Relaxed structures: amorphous SiO2/HfO2 with an oxide layer of 75% Sr and 25% U

Each slab has the added oxide between SiO2 below and HfO2 above. Learned potentials melted, quenched and relaxed it. DFT then relaxed only its middle, for up to 12 steps.

A slab (Hf24O108Si24Sr6U2), relaxed in r2SCAN:
164
Lattice="10.5 0 0 0 10.5 0 0 0 29" pbc="T T F"
O 10.209 9.089 5.072
O 5.078 9.391 5.137
O 7.659 10.104 5.062
O 9.969 1.146 5.159
O 5.818 1.536 5.177
O 4.571 6.675 5.253
O 2.568 8.235 5.272
O 1.618 2.688 5.422
Si 6.171 0 5.638
O 4.926 4.071 5.624
Si 9.177 10.267 5.592
O 2.42 5.132 5.663
Si 4.148 8.184 5.726
O 7.561 3.459 5.811
Si 1.2 8.951 5.786
O 1.77 10.483 5.798
Si 0.911 1.338 5.928
Si 6.017 2.934 6.016
Si 4.015 5.354 6.041
Si 1.333 4.062 6.257
O 10.188 4.301 6.264
Si 8.727 3.839 6.901
O 0.701 8.116 7.09
O 9.097 10.41 7.232
O 6.209 0.022 7.268
O 4.386 8.223 7.349
O 0.667 1.459 7.528
O 5.759 2.565 7.587
O 4.184 5.686 7.65
O 1.819 3.884 7.778
O 8.077 5.046 7.762
O 8.884 2.545 7.874
Si 9.695 1.157 8.118
Si 5.887 1.155 8.378
Si 4.749 7.035 8.409
O 6.361 6.863 8.619
Si 0.97 7.788 8.625
O 1.9 6.418 8.827
O 9.969 7.236 8.952
O 4.574 0.332 9.126
Si 2.012 4.816 9.136
Si 7.213 5.569 9.075
O 1.508 8.935 9.547
O 9.826 0.603 9.595
O 6.853 1.358 9.668
O 6.205 4.469 9.742
O 4.354 7.909 9.732
O 3.465 4.614 9.817
Sr 2.088 0.659 10.212
O 0.898 4.361 10.223
Si 4.679 9.493 10.204
O 8.105 6.183 10.328
Si 9.397 7.211 10.434
Si 4.83 4.545 10.732
O 6.234 9.566 10.716
O 9.173 8.743 10.913
Si 9.627 10.305 11.043
Si 6.798 0.55 11.115
O 3.611 9.702 11.341
O 4.617 3.113 11.47
O 10.388 6.477 11.465
O 8.307 0.541 11.682
O 5.023 5.8 11.666
Sr 2.869 7.241 11.657
O 0.406 0.28 11.839
Si 0.427 4.907 11.752
O 5.899 1.126 12.306
O 9.767 3.942 12.287
O 1.697 5.199 12.674
Sr 7.571 5.227 12.72
Si 5.091 2.432 12.887
Sr 10.016 1.83 13.527
O 3.771 1.984 13.745
O 6.089 3.4 13.689
O 3.732 7.236 14.008
O 9.521 9.844 13.98
O 9.295 6.189 14.318
O 3.693 9.981 14.473
U 5.038 8.376 14.722
O 1.447 0.886 14.833
Si 3.078 0.929 14.843
O 6.681 6.64 14.793
Sr 1.476 6.009 14.958
O 6.304 9.5 15.276
Si 8.22 6.526 15.448
O 1.109 8.358 15.569
U 10.301 9.707 15.648
Sr 5.608 4.303 15.847
O 9.206 0.992 16.117
O 3.268 4.844 16.224
O 8.646 7.931 16.248
O 3.598 1.389 16.335
O 8.051 5.136 16.371
O 4.222 8.043 16.64
O 10.193 9.626 17.785
Hf 8.637 1.354 17.994
O 7.124 2.848 17.961
O 9.637 3.16 18.048
O 1.808 6.539 18.032
O 1.799 2.965 18.087
Hf 2.933 4.742 18.096
O 9.683 6.405 18.171
O 7.147 6.66 18.209
O 2.386 9.979 18.225
O 7.526 10.027 18.171
Hf 3.171 1.44 18.257
Hf 8.44 4.798 18.34
Hf 3.231 8.038 18.294
Hf 8.614 8.176 18.328
O 4.363 3.33 18.558
O 4.251 6.123 18.842
O 4.874 0.986 19.279
O 4.862 8.524 19.435
O 10.016 1.116 19.5
Hf 5.983 2.819 19.598
Hf 0.494 3.011 19.642
Hf 0.795 9.936 19.595
Hf 0.55 6.458 19.683
Hf 5.913 6.699 19.689
Hf 6.2 10.026 19.672
O 9.999 8.288 19.869
O 6.927 4.711 19.963
O 9.835 4.729 19.986
O 1.996 1.274 20.101
O 7.296 1.292 20.138
O 1.905 4.736 20.079
O 2.023 8.186 20.123
O 7.316 8.275 20.156
O 0.82 2.993 21.768
O 6.07 2.995 21.772
O 0.825 6.496 21.771
O 6.073 6.494 21.771
O 0.823 9.998 21.771
O 6.073 9.996 21.773
O 3.348 2.995 21.97
O 8.599 2.994 21.968
O 3.352 6.493 21.969
O 8.601 6.494 21.966
O 3.351 9.995 21.969
O 8.6 9.995 21.975
Hf 2.237 1.243 22.254
Hf 7.488 1.244 22.258
Hf 2.238 4.744 22.255
Hf 7.487 4.744 22.255
Hf 2.24 8.244 22.255
Hf 7.489 8.244 22.257
Hf 4.823 2.994 23.359
Hf 10.075 2.993 23.356
Hf 4.825 6.492 23.358
Hf 10.074 6.493 23.356
Hf 4.825 9.994 23.358
Hf 10.077 9.993 23.359
O 0.873 1.245 23.728
O 6.121 1.246 23.73
O 0.87 4.744 23.726
O 6.12 4.743 23.728
O 0.872 8.245 23.727
O 6.122 8.242 23.729
O 3.68 1.244 23.781
O 8.931 1.246 23.783
O 3.679 4.745 23.784
O 8.929 4.744 23.779
O 3.681 8.245 23.78
O 8.931 8.241 23.783

A slab (Hf24O108Si24Sr6U2), relaxed in r2SCAN:
164
Lattice="10.5 0 0 0 10.5 0 0 0 30" pbc="T T F"
O 7.376 3.233 5.263
O 6.539 0.26 5.671
Si 7.037 1.801 6.048
O 9.09 5.178 6.163
O 6.461 5.6 6.217
Si 7.638 4.477 6.304
O 8.537 1.467 6.576
O 10.352 9.984 6.633
O 4.227 7.091 6.677
O 6.605 8.215 6.736
O 5.668 2.308 6.788
O 0.634 2.072 6.856
O 10.481 7.232 6.891
Si 6.073 9.755 6.888
Si 5.798 6.813 7.046
O 4.453 9.65 7.025
Si 9.944 0.983 7.163
O 2.06 8.692 7.158
O 3.15 3.108 7.253
O 0.946 4.693 7.265
Si 10.15 5.696 7.288
Si 0.469 8.68 7.408
Si 3.575 8.362 7.495
Si 1.544 3.213 7.594
O 7.687 3.846 7.802
Si 4.573 2.698 7.914
O 6.627 10.364 8.303
O 5.784 6.479 8.653
O 9.738 0.863 8.763
O 5.279 3.87 8.829
O 9.519 5.755 8.782
O 4.537 1.378 8.87
O 0.088 8.867 8.99
O 3.736 7.984 9.084
O 1.504 2.949 9.182
Si 6.876 3.673 9.186
Si 5.978 0.838 9.435
Si 4.505 6.634 9.639
O 6.955 2.118 9.682
Si 10.287 10.239 9.809
O 3.252 5.596 9.866
O 7.477 4.756 10.198
O 1.22 0.454 10.283
Si 8.836 5.685 10.278
Si 1.238 2.103 10.538
O 8.501 7.204 10.689
O 5.717 10.466 10.748
O 9.309 9.775 10.975
O 10.29 2.449 11.158
O 4.686 6.869 11.251
O 9.713 4.958 11.433
Sr 3.228 9.539 11.361
Si 3.165 6.103 11.472
O 2.412 2.416 11.611
O 2.158 7.298 11.8
Si 8.726 8.43 11.758
O 7.244 8.895 12.237
Si 9.929 3.579 12.294
Si 6.398 10.263 12.26
O 3.12 4.848 12.442
O 7.252 1.039 12.631
Si 2.385 3.466 12.91
O 9.679 7.967 12.937
O 1.346 9.773 12.995
O 4.988 10.078 13.036
O 8.72 3.115 13.227
O 0.791 3.758 13.174
U 1.206 8.107 13.793
Si 7.817 1.884 13.964
O 3.087 2.905 14.192
O 3.379 8.479 14.256
O 1.221 6.435 14.509
O 6.501 2.594 14.592
Si 4.511 9.622 14.587
O 8.69 0.931 14.895
O 3.902 0.464 15.251
O 5.727 8.993 15.355
O 0.776 9.014 15.807
U 4.59 2.427 15.854
Sr 0.77 1.058 16.003
O 4.927 4.306 16.035
Sr 4.546 6.822 16.035
Sr 7.537 9.896 16.64
Sr 7.615 4.57 16.774
O 2.776 2.389 16.909
Sr 1.125 4.64 16.875
O 6.037 1.658 17.023
O 9.894 2.849 16.988
O 10.112 6.923 17.031
O 2.331 7.121 17.015
Si 0.897 7.912 17.013
O 6.53 6.75 17.095
O 0.895 8.56 18.526
O 0.925 0.768 18.623
O 4.529 8.378 18.727
O 8.047 8.45 18.722
O 8.051 0.676 18.755
O 4.548 3.183 18.777
O 7.826 3.217 18.768
O 4.401 5.9 18.802
O 4.445 0.672 18.941
Hf 9.726 2.17 18.903
O 1.117 3.287 18.877
O 8.126 5.84 18.899
O 1.03 5.972 19.006
Hf 6.283 7.193 19.003
Hf 2.792 2.056 19.13
Hf 6.201 1.955 19.176
Hf 2.831 7.202 19.169
Hf 9.676 7.171 19.181
Hf 4.515 9.768 20.334
Hf 8.047 9.854 20.335
Hf 0.945 9.996 20.283
Hf 7.956 4.535 20.424
Hf 4.525 4.583 20.364
O 9.726 3.482 20.475
Hf 1.029 4.582 20.451
O 6.293 8.737 20.497
O 9.811 8.713 20.536
O 2.668 8.752 20.458
O 2.819 3.459 20.642
O 6.216 3.415 20.673
O 6.249 5.968 20.744
O 6.302 0.719 20.798
O 2.614 0.777 20.775
O 9.781 0.766 20.756
O 2.801 6.001 20.846
O 9.748 5.984 20.867
O 1.005 4.848 22.489
O 4.499 4.848 22.488
O 8.002 4.853 22.483
O 1 10.099 22.486
O 4.508 10.1 22.484
O 7.998 10.101 22.486
O 1.001 2.124 22.686
O 4.505 2.124 22.679
O 8.002 2.129 22.67
O 1.005 7.373 22.681
O 4.502 7.375 22.677
O 8.002 7.376 22.679
Hf 2.752 1.011 22.969
Hf 6.254 1.008 22.968
Hf 9.75 1.011 22.97
Hf 2.753 6.259 22.974
Hf 6.251 6.26 22.969
Hf 9.752 6.262 22.969
Hf 1.002 3.597 24.073
Hf 4.504 3.593 24.071
Hf 8.002 3.595 24.065
Hf 1.002 8.845 24.069
Hf 4.504 8.845 24.069
Hf 8.001 8.845 24.07
O 2.752 4.887 24.447
O 6.251 4.886 24.439
O 9.751 4.888 24.44
O 2.752 10.138 24.438
O 6.252 10.137 24.444
O 9.747 10.138 24.441
O 2.754 2.446 24.497
O 6.257 2.444 24.494
O 9.747 2.447 24.496
O 2.754 7.697 24.497
O 6.251 7.694 24.496
O 9.752 7.697 24.495

A slab (Hf24O108Si24Sr6U2), relaxed in r2SCAN:
164
Lattice="10.5 0 0 0 10.5 0 0 0 30" pbc="T T F"
O 6.931 1.698 5.483
O 6.355 4.455 5.712
O 7.755 9.486 5.707
O 8.863 3.273 5.832
O 6.727 7.056 5.982
Si 7.271 3.165 6.127
O 9.401 7.14 6.07
Si 6.895 0.259 6.284
O 0.881 2.665 6.32
O 5.298 10.439 6.287
O 4.234 6.1 6.397
Si 8.002 7.991 6.369
Si 5.842 5.8 6.528
O 1.516 6.285 6.536
O 3.029 1.208 6.905
O 3.01 3.944 6.927
Si 10.006 3.238 6.969
Si 2.876 5.554 7.121
Si 10.464 6.344 7.076
Si 2.219 2.569 7.239
O 10.113 4.796 7.415
Si 4.367 0.51 7.49
O 7.133 3.147 7.74
O 7.339 0.576 7.843
O 8.03 8.326 7.953
O 6.109 5.636 8.115
O 9.803 2.257 8.287
O 5.075 1.674 8.393
O 10.271 7.116 8.5
O 4.183 9.731 8.452
Si 6.678 1.872 8.61
O 2.779 5.827 8.72
O 1.797 2.549 8.819
Si 8.895 7.682 9.158
Si 0.415 1.868 9.375
O 0.617 0.274 9.536
Si 6.953 5.391 9.565
O 8.257 4.35 9.723
O 1.667 8.245 9.776
O 7.801 6.761 9.914
Si 2.756 7.034 9.86
Si 4.463 9.43 10.003
O 4.15 7.833 10.114
O 6.907 1.735 10.211
O 9.56 8.761 10.191
Si 0.577 9.336 10.314
O 5.962 9.766 10.503
O 5.799 4.975 10.63
O 3.479 0.022 10.744
O 10.254 2.559 10.696
Si 9.354 4.014 10.903
O 0.124 5.06 10.937
O 2.523 6.109 11.187
Si 6.582 0.545 11.344
O 3.625 2.715 11.377
Si 3.748 1.164 11.868
O 0.909 9.724 11.851
Si 1.196 5.58 12.051
U 4.292 4.519 12.189
O 7.79 0.274 12.291
O 8.67 3.842 12.305
O 5.297 0.979 12.356
O 0.492 6.801 12.828
Sr 9.662 1.412 12.859
O 2.62 0.857 13.028
O 1.993 4.527 13.007
O 4.794 6.065 13.051
O 3.278 8.798 13.119
Si 2.044 9.759 13.051
O 5.16 3.511 13.586
Sr 7.905 4.902 14.32
O 1.045 9.618 14.347
O 9.04 2.808 14.671
O 8.806 8.054 14.802
U 0.286 7.499 14.858
Sr 4.535 7.856 14.886
Sr 5.576 1.386 15.13
O 2.015 6.809 15.249
O 10.096 5.714 15.327
Sr 1.557 4.263 15.537
O 9.095 0.433 15.8
O 6.021 5.797 15.836
O 6.432 9.575 15.757
Si 8.981 2.059 16.07
O 3.4 1.941 16.339
Hf 8.222 9.254 16.286
Sr 1.627 0.191 16.433
O 7.486 2.385 16.697
O 3.715 4.576 16.715
O 10.42 2.439 16.798
O 10.46 8.58 16.836
O 3.305 8.878 16.915
Si 5.155 5.235 17.02
Hf 3.555 2.876 18.018
O 5.673 4.064 18.086
O 4.955 6.406 18.212
O 1.706 4.021 18.321
O 9.125 6.4 18.441
Hf 3.65 8.007 18.55
O 8.239 8.873 18.515
O 8.826 1.281 18.618
O 1.877 1.471 18.569
O 5.267 1.552 18.56
O 1.829 6.928 18.612
O 8.876 3.806 18.664
Hf 10.462 7.776 18.685
Hf 7.165 2.706 18.76
Hf 0.128 2.792 18.825
O 5.582 8.907 18.931
Si 7.004 8.422 19.531
O 0.191 9.575 19.716
O 3.353 9.555 19.818
O 3.665 4.217 19.942
Hf 1.918 5.378 20
Hf 8.916 0.113 20.125
Hf 5.236 0.276 20.084
Hf 8.913 5.303 20.051
Hf 5.273 5.356 20.058
Hf 1.874 0.324 20.173
O 7.019 4.331 20.249
O 0.198 4.274 20.329
O 7.033 6.976 20.3
O 7.045 1.542 20.5
O 3.662 6.751 20.533
O 3.602 1.445 20.628
O 0.069 1.521 20.562
O 0.053 6.821 20.574
O 7.169 9.57 20.662
O 1.845 0.416 22.204
O 5.347 0.417 22.203
O 8.843 0.41 22.201
O 1.839 5.665 22.201
O 5.345 5.667 22.199
O 8.848 5.66 22.199
O 1.845 2.941 22.392
O 5.345 2.943 22.39
O 8.845 2.936 22.395
O 1.845 8.191 22.393
O 5.344 8.193 22.39
O 8.846 8.188 22.392
Hf 0.095 1.823 22.684
Hf 3.595 1.826 22.684
Hf 7.093 1.823 22.686
Hf 0.094 7.071 22.685
Hf 3.593 7.077 22.682
Hf 7.094 7.075 22.68
Hf 1.844 4.409 23.783
Hf 5.345 4.41 23.78
Hf 8.845 4.408 23.784
Hf 1.845 9.658 23.785
Hf 5.346 9.659 23.784
Hf 8.845 9.657 23.784
O 0.092 0.448 24.156
O 3.595 0.451 24.155
O 7.095 0.45 24.16
O 0.096 3.258 24.21
O 3.595 3.26 24.21
O 7.092 3.26 24.21
O 0.092 5.699 24.16
O 3.593 5.701 24.151
O 7.094 5.702 24.151
O 0.095 8.507 24.212
O 3.596 8.509 24.211
O 7.094 8.509 24.207

A slab (Hf24O108Si24Sr6U2), relaxed in r2SCAN:
164
Lattice="10.5 0 0 0 10.5 0 0 0 30" pbc="T T F"
O 0.493 5.216 5.441
O 2.573 7.153 5.629
O 10.473 7.84 5.884
O 10.097 2.412 6.044
Si 1.056 6.641 6.066
O 5.292 7.533 6.148
O 3.752 9.564 6.181
O 7.954 8.522 6.294
Si 0.107 3.94 6.433
O 7.368 5.939 6.508
Si 3.743 7.962 6.481
O 5.491 1.182 6.647
Si 6.806 7.455 6.764
Si 9.496 8.738 6.836
O 10.063 10.273 6.771
O 2.925 1.389 6.92
Si 4.159 0.345 7.073
O 1.523 3.655 7.137
O 8.011 1.134 7.181
Si 9.605 1.288 7.153
O 6.892 3.44 7.301
O 9.396 4.462 7.37
Si 7.82 4.749 7.534
Si 6.64 1.864 7.578
O 1.114 6.364 7.658
Si 2.595 2.684 7.81
O 3.295 7.754 8.045
O 3.906 3.559 8.129
O 6.683 7.696 8.376
O 9.544 8.254 8.397
O 10.08 1.79 8.647
O 5.128 5.672 8.597
O 4.412 10.347 8.609
Si 2.109 6.927 8.79
O 6.284 1.548 9.144
O 7.615 5.301 9.052
O 2.072 2.208 9.246
Si 4.027 4.717 9.25
Si 6.416 6.373 9.26
O 2.743 5.636 9.542
Si 5.279 0.498 9.81
Si 0.547 2.385 9.812
Si 10.256 8.309 9.845
O 1.226 7.624 9.916
O 0.132 9.845 10.069
O 0.298 3.896 10.383
O 6.177 9.826 10.447
O 4.41 3.992 10.653
O 6.072 6.769 10.766
O 4.475 1.319 10.942
O 9.347 7.727 11.065
O 0.228 1.58 11.171
Si 10.22 0.088 11.438
O 8.625 10.317 11.493
Si 4.425 2.759 11.718
Si 7.095 9.936 11.769
Si 10.216 4.105 11.918
O 8.735 3.513 12.043
O 10.33 5.703 12.31
Si 6.372 7.003 12.339
O 3.031 2.646 12.535
Si 9.256 6.908 12.501
O 7.775 6.25 12.649
O 6.761 8.583 12.586
O 0.61 10.005 12.63
O 6.555 0.618 12.7
O 5.595 3.064 12.8
O 0.639 3.505 13.112
O 5.121 6.606 13.245
U 7.659 2.338 13.524
O 9.184 1.317 13.651
Si 2.009 2.948 13.752
Sr 2.785 7.082 13.791
O 9.571 7.731 13.864
O 2.72 9.477 14.034
Si 1.352 10.31 14.041
O 1.581 1.454 14.42
Sr 5.15 10.289 14.448
O 7.512 3.977 14.554
O 2.601 4.09 14.725
Sr 5.163 4.601 14.75
O 0.225 9.968 15.193
O 6.998 1.371 15.423
O 7.033 8.59 15.512
Hf 9 8.682 15.636
O 4.268 1.573 15.817
O 3.92 6.647 15.885
Sr 9.061 4.756 16.148
O 9.498 2.378 16.451
O 6.59 5.858 16.501
Hf 5.476 7.689 16.546
Hf 0.549 1.119 16.635
O 4.678 9.514 16.741
O 9.283 7.16 16.823
O 2.113 10.266 16.923
Sr 2.506 4.778 17.12
O 9.057 10.272 17.133
Hf 7.776 1.597 17.222
O 2.07 2.346 17.152
U 3.687 0.807 17.457
O 7.483 3.526 17.767
O 5.744 1.275 18.239
O 4.618 4.41 18.346
O 0.087 5.068 18.335
Hf 6.474 5.109 18.274
O 5.632 7.437 18.502
O 0.381 1.025 18.688
O 0.293 8.405 18.711
Hf 9.58 6.862 18.893
Hf 9.594 9.992 19.189
O 3.073 0.299 19.436
O 8.038 0.938 19.363
O 7.75 6.068 19.495
O 8.27 8.504 19.545
O 2.506 5.668 19.763
Hf 6.235 1.05 20.138
O 2.48 3.116 20.093
Hf 0.823 4.537 20.129
Hf 6.534 7.744 20.223
Sr 2.218 8.151 20.226
Hf 1.5 1.281 20.34
Hf 4.031 4.436 20.265
O 5.732 9.66 20.64
O 5.334 2.791 20.707
O 5.265 6.137 20.733
O 0.012 6.299 20.691
O 0.091 2.754 20.763
O 0.393 10.019 20.775
O 3.773 1.028 22.378
O 9.024 1.025 22.374
O 3.774 4.531 22.38
O 9.025 4.526 22.37
O 3.773 8.027 22.381
O 9.023 8.025 22.371
O 1.054 1.024 22.578
O 6.303 1.024 22.564
O 1.055 4.523 22.574
O 6.304 4.524 22.565
O 1.054 8.026 22.576
O 6.3 8.022 22.572
Hf 5.189 2.773 22.855
Hf 10.441 2.774 22.859
Hf 5.186 6.272 22.863
Hf 10.441 6.274 22.856
Hf 5.189 9.774 22.858
Hf 10.44 9.773 22.859
Hf 2.528 1.024 23.966
Hf 7.774 1.022 23.956
Hf 2.526 4.524 23.967
Hf 7.777 4.521 23.955
Hf 2.526 8.024 23.968
Hf 7.777 8.02 23.957
O 3.824 2.777 24.332
O 9.072 2.776 24.33
O 3.823 6.275 24.342
O 9.072 6.271 24.327
O 3.825 9.777 24.336
O 9.073 9.77 24.33
O 1.381 2.774 24.391
O 6.63 2.771 24.379
O 1.38 6.275 24.387
O 6.631 6.27 24.385
O 1.382 9.775 24.39
O 6.632 9.775 24.38

A slab (Hf24O108Si24Sr6U2), relaxed in r2SCAN:
164
Lattice="10.5 0 0 0 10.5 0 0 0 30" pbc="T T F"
O 1.396 0.926 5.45
O 4.021 1.155 5.492
O 2.792 8.955 5.497
O 6.609 2.054 5.646
O 0.823 3.657 5.756
Si 2.76 0.124 5.91
O 9.337 1.757 5.898
O 4.261 6.503 5.947
O 4.731 3.863 6.02
Si 0.438 2.083 6.14
Si 5.057 2.26 6.178
O 1.676 6.366 6.345
Si 2.963 7.455 6.328
O 9.622 5.495 6.557
Si 7.914 2.068 6.651
Si 0.707 5.04 6.694
Si 5.08 5.308 6.745
O 6.716 5.609 6.758
Si 8.201 5.135 7.327
O 8.079 3.522 7.355
O 2.84 0.066 7.53
O 0.707 1.94 7.722
O 7.493 1.018 7.841
O 5.08 1.998 7.791
O 3.342 8.028 7.805
O 5.368 9.921 8.104
O 1.086 4.467 8.206
O 4.499 5.243 8.275
Si 3.788 9.513 8.298
Si 6.01 0.874 8.52
O 8.447 5.785 8.784
Si 0.792 3.009 8.925
O 9.836 2.968 9.642
Si 4.721 5.868 9.736
O 6.127 6.725 9.721
O 3.442 9.447 9.905
O 1.935 2.782 10.043
O 6.205 0.976 10.115
Si 7.587 6.118 10.108
O 3.677 6.935 10.248
O 4.808 4.677 10.802
O 8.181 7.406 10.941
Si 3.043 8.247 10.944
O 10.165 0.739 11.106
Si 9.675 2.308 11.11
O 7.36 4.844 11.059
O 1.718 5.14 11.141
O 1.5 7.793 11.158
Si 1.733 3.556 11.467
O 8.159 2.297 11.634
Si 6.757 1.31 11.665
Si 5.989 4.344 11.886
O 7.828 10.402 11.945
O 2.952 0.599 11.991
O 0.252 3.118 12.036
Si 1.237 6.412 11.991
Sr 6.063 8.655 12.018
O 5.861 2.721 12.093
O 10.14 6.242 12.134
Si 9.13 7.454 12.267
Si 9.413 10.445 12.302
O 3.679 8.41 12.427
O 9.824 8.889 12.432
O 2.841 3.331 12.586
O 5.68 0.468 12.665
U 3.762 1.433 13.328
O 5.917 5.028 13.305
O 1.843 6.438 13.498
O 8.172 7.182 13.53
O 9.747 0.751 13.685
O 1.827 1.467 14.385
O 1.385 9.214 14.391
U 2.781 8.151 14.636
Si 0.249 1.618 14.651
O 4.365 2.581 14.701
O 6.585 8.658 14.673
O 4.255 9.917 14.743
O 0.008 3.244 14.836
Sr 2.356 4.32 14.788
Sr 6.623 3.574 15.045
Si 7.687 7.473 15.038
O 4.009 6.838 15.066
Si 5.732 9.848 15.41
O 6.386 0.824 15.667
O 7.182 6.119 15.788
O 10.315 1.274 16.189
O 8.756 7.968 16.161
O 10.399 5.36 16.46
Hf 10.493 3.305 16.916
O 2.726 8.357 16.987
O 5.597 9.408 16.968
O 1.99 3.453 17.262
Hf 8.812 6.091 17.287
Sr 5.048 7.082 17.268
O 5.746 2.96 17.442
Sr 9.411 10.009 17.411
Hf 5.693 0.937 17.632
O 8.657 3.991 17.699
O 6.905 5.846 18.491
O 7.329 0.522 18.6
O 3.951 0.328 18.667
O 10.238 2.1 18.718
O 3.918 5.304 18.756
Hf 2.633 9.111 18.789
O 0.849 10.049 18.827
O 9.527 7.048 18.981
Hf 5.818 4.206 19.063
Hf 2.445 3.823 19.151
O 0.481 4.634 19.152
O 4.468 8.045 19.536
Hf 9.145 3.616 19.687
O 4.303 2.934 19.772
O 7.167 3.011 19.949
O 1.942 7.508 19.919
Hf 0.413 0.894 20.318
O 1.965 2.241 20.298
Hf 0.386 6.266 20.316
Sr 7.364 7.279 20.41
Hf 3.806 1.155 20.535
Hf 3.807 6.468 20.483
Hf 7.575 1.052 20.551
O 2.209 5.136 20.917
O 5.539 5.379 20.887
O 9.091 10.195 20.869
O 2.279 10.313 20.947
O 5.688 0.275 20.961
O 9.308 2.181 21.003
O 9.176 5.226 20.97
O 0.412 1.128 22.609
O 3.922 1.128 22.611
O 7.412 1.128 22.612
O 0.416 6.379 22.609
O 3.92 6.377 22.61
O 7.414 6.378 22.61
O 0.416 3.848 22.798
O 3.918 3.847 22.8
O 7.42 3.848 22.802
O 0.412 9.099 22.812
O 3.916 9.098 22.809
O 7.41 9.097 22.811
Hf 2.168 4.962 23.087
Hf 5.668 4.965 23.087
Hf 9.168 4.963 23.088
Hf 2.164 10.21 23.093
Hf 5.664 10.215 23.099
Hf 9.161 10.211 23.096
Hf 0.414 2.375 24.192
Hf 3.916 2.376 24.194
Hf 7.416 2.377 24.196
Hf 0.413 7.622 24.198
Hf 3.914 7.623 24.198
Hf 7.411 7.622 24.2
O 2.164 1.076 24.565
O 5.665 1.08 24.575
O 9.161 1.077 24.568
O 2.165 3.518 24.612
O 5.667 3.522 24.613
O 9.169 3.52 24.618
O 2.164 6.323 24.565
O 5.665 6.325 24.569
O 9.165 6.325 24.567
O 2.164 8.766 24.621
O 5.661 8.769 24.627
O 9.16 8.766 24.623

A slab (Hf24O108Si24Sr6U2), relaxed in r2SCAN:
164
Lattice="10.5 0 0 0 10.5 0 0 0 29" pbc="T T F"
O 1.267 0.123 5.014
O 0.49 7.967 5.118
O 6.557 0.323 5.208
O 2.345 2.781 5.186
O 3.813 0.568 5.326
O 9.202 10.196 5.255
O 9.549 5.747 5.507
Si 2.338 1.19 5.643
O 5.148 8.707 5.615
Si 0.176 9.542 5.586
O 1.743 5.409 5.671
O 7.135 4.186 5.832
O 4.388 4.452 5.899
Si 0.481 6.482 5.904
O 7.004 6.656 5.928
Si 5.132 10.328 5.871
Si 2.765 4.144 6.041
Si 7.849 10.387 6.139
Si 8.097 5.47 6.207
Si 6.256 7.944 6.546
Si 5.749 4.013 6.722
O 7.51 8.94 6.81
O 1.971 1.234 7.227
O 0.181 9.492 7.2
O 5.652 2.505 7.276
O 7.8 0.941 7.401
O 5.297 0.058 7.497
O 0.517 6.892 7.478
O 2.685 3.723 7.611
O 8.501 5.274 7.783
O 5.387 7.601 7.877
Si 6.307 1.23 8.048
O 5.978 4.854 8.113
Si 0.326 8.301 8.268
Si 2.272 2.344 8.357
Si 7.36 5.212 8.902
O 0.846 2.589 9.087
O 9.457 8.28 9.188
O 3.398 1.875 9.442
Si 5.64 7.355 9.429
O 1.502 8.489 9.405
O 7.102 6.663 9.534
O 6.05 1.515 9.614
O 7.808 4.254 10.114
O 4.577 6.388 10.18
O 5.709 8.758 10.22
Si 4.727 2.165 10.366
O 4.854 3.779 10.429
Si 0.643 2.492 10.677
O 1.767 6.261 10.719
Si 9.271 8.646 10.765
Si 1.549 7.869 10.933
O 9.341 10.232 10.981
Si 4.806 5.174 11.231
O 1.092 1.051 11.265
O 9.645 2.33 11.279
O 1.571 3.673 11.297
O 7.929 8.147 11.528
O 10.497 7.929 11.564
Si 6.482 8.868 11.638
Si 7.574 4.432 11.706
Si 1.978 5.126 11.83
O 4.642 1.605 11.886
O 6.752 10.449 11.877
Si 9.961 0.805 12.035
O 6.248 5.37 11.976
O 2.409 8.523 12.099
O 3.552 5.137 12.278
O 7.103 3.033 12.368
O 8.889 4.988 12.456
Sr 2.719 0.375 12.821
O 5.56 8.266 12.811
O 1.017 5.422 13.122
O 0.282 0.033 13.312
O 8.72 1.072 13.313
U 6.588 1.331 13.322
Si 10.062 4.669 13.556
O 10.369 3.117 13.834
Sr 0.644 8.111 14.122
O 6.074 10.328 14.531
U 4.752 8.246 14.786
Hf 10.191 1.247 14.94
O 9.77 5.413 14.941
O 3.322 9.675 14.927
O 6.675 2.26 15.071
O 1.699 1.693 15.179
O 6.137 6.818 15.378
O 3.334 7.074 15.376
Sr 1.343 4.059 15.827
Sr 7.772 4.375 15.875
O 0.624 10.031 15.944
O 8.939 7.972 16.081
O 8.708 0.489 16.395
O 4.398 1.28 16.432
O 9.8 2.82 16.412
O 5.675 9.042 16.531
Hf 2.56 0.525 16.613
Hf 6.18 0.623 16.698
Hf 7.181 7.586 17.006
Hf 9.775 9.298 17.283
O 7.147 2.265 17.829
O 2.167 5.144 17.763
O 7.591 5.796 17.848
Hf 9.124 1.904 17.978
O 2.169 2.172 17.953
Sr 3.534 7.181 17.989
O 2.482 9.493 17.973
O 7.947 9.135 18.178
O 5.767 0.177 18.662
O 10.431 0.476 18.729
Hf 3.388 3.815 18.69
O 5.803 7.633 18.717
O 0.07 8.093 18.68
O 4.816 5.185 18.882
O 10.045 3.14 19.239
O 4.537 2.435 19.497
Sr 0.386 5.672 19.559
Hf 6.576 5.744 19.638
Hf 1.459 9.135 19.679
Hf 6.704 9.186 19.736
Hf 1.125 2.008 19.767
Hf 6.358 2.051 19.779
O 2.177 3.78 20.226
O 7.287 3.89 20.176
O 2.366 7.488 20.189
O 2.213 0.413 20.328
O 7.647 0.476 20.309
O 7.667 7.373 20.336
O 1.076 2.15 21.904
O 6.322 2.155 21.909
O 6.319 5.649 21.894
O 1.067 5.654 21.907
O 1.069 9.144 21.909
O 6.322 9.145 21.902
O 3.6 2.148 22.102
O 8.849 2.152 22.097
O 3.593 5.649 22.096
O 8.847 5.652 22.106
O 3.597 9.147 22.097
O 8.848 9.153 22.11
Hf 2.485 0.398 22.388
Hf 7.736 0.402 22.393
Hf 2.483 3.899 22.387
Hf 7.732 3.902 22.387
Hf 2.479 7.399 22.391
Hf 7.735 7.401 22.387
Hf 5.068 2.149 23.492
Hf 10.319 2.151 23.486
Hf 5.07 5.648 23.479
Hf 10.318 5.651 23.495
Hf 5.068 9.146 23.485
Hf 10.32 9.15 23.496
O 1.113 0.401 23.859
O 3.922 0.397 23.916
O 6.361 0.398 23.86
O 9.173 0.407 23.921
O 1.113 3.902 23.859
O 3.921 3.9 23.913
O 6.362 3.906 23.86
O 9.171 3.899 23.916
O 1.112 7.401 23.869
O 3.921 7.399 23.912
O 6.361 7.395 23.855
O 9.17 7.402 23.921
